Hexagonal BeLa2Sb2Te from first principles

BeLa2Sb2Te was built from BeLa2P2Se (P-6m2; itself a randomly generated crystal) by replacing P by Sb, then replacing Se by Te.

How was it computed?
The geometry is from r2SCAN (our DFT code, 500 eV cutoff) under symmetry constraints. Single-point runs followed with the hybrid HSE06 (VASP). Values from PBE (our DFT code) and the machine-learned potential PET-OMat-S follow a separate relaxation.

Computing times, on virtual CPUs of a shared Intel Xeon (Granite Rapids) server
Method | k-points | One run
r2SCAN (our DFT code) | 6×6×2 | 69 s on 1 CPU
r2SCAN (VASP) | 6×6×2 | not given
PBE (our DFT code) | 6×6×2 | 42 s on 1 CPU
r2SCAN+rVV10 (our DFT code) | 6×6×2 | 44 s on 1 CPU
HSE06 (VASP) | 3×3×1 | not given
PET-OMat-S | n/a | under 1 s on 1 CPU
One run is the wall time to compute the 6-atom cell from scratch, at fixed geometry with those k-points, plus any analysis of its bands, orbitals and charges, which differs between methods.

A machine-learned potential finds that this structure, once disturbed, distorts and gains at least 159 meV per atom. The HSE06 k-mesh misses a band edge, which was reached by a step of 0.37 eV along the r2SCAN bands. Spin-orbit coupling is left out of the properties listed below, though the crystal holds Te.

Where are the atoms?
The crystal is hexagonal (P-6m2). Its primitive cell in extended XYZ format, in Å:
6
Lattice="4.7854 0 0 -2.3927 4.1443 0 0 0 11.7995" pbc="T T T"
Be 2.393 1.381 5.9
Sb 2.393 1.381 3.637
Sb 2.393 1.381 8.163
Te 0 0 0
La 0 2.763 9.665
La 0 2.763 2.135

La has 3 Sb at 3.14 and 3 Te at 3.49 Å.

What is known of its stability?
At 0 K, PBE finds it unstable against strain.

What does the calculation predict?
Band gap (eV): r2SCAN gives 0.94, HSE06 gives 1.23, PBE gives 0.64
Formation energy (eV/atom): r2SCAN gives −0.828, PBE gives −0.611, PET-OMat-S gives −0.618
Volume per atom (Å³): r2SCAN gives 39.00, PBE gives 39.10, PET-OMat-S gives 38.98
Harmonic-mean electron mass (m_e): r2SCAN gives 0.581, PBE gives 0.576
Harmonic-mean hole mass (m_e): r2SCAN gives 0.47, PBE gives 0.45
Highest TO phonon at Γ (cm⁻¹): PBE gives 727, PET-OMat-S gives 728

In r2SCAN the gap is indirect; the conduction edge is mainly La d.